Relaxed crystal structures

Mg2MnGa6 (R-3m), relaxed in r2SCAN:
{"group": "R-3m", "cell": {"a": 6.508, "c": 13.123}, "sites": [["Mg", "6c", 0, 0, 0.2223], ["Mn", "3a", 0, 0, 0], ["Ga", "18h", 0.1377, 0.8623, 0.5843]]}

Nd2Ga7 (Fm-3m), relaxed in r2SCAN:
{"group": "Fm-3m", "cell": {"a": 9.046}, "sites": [["Nd", "8c", 0.25, 0.25, 0.25], ["Ga", "4a", 0, 0, 0], ["Ga", "24e", 0.2914, 0, 0]]}
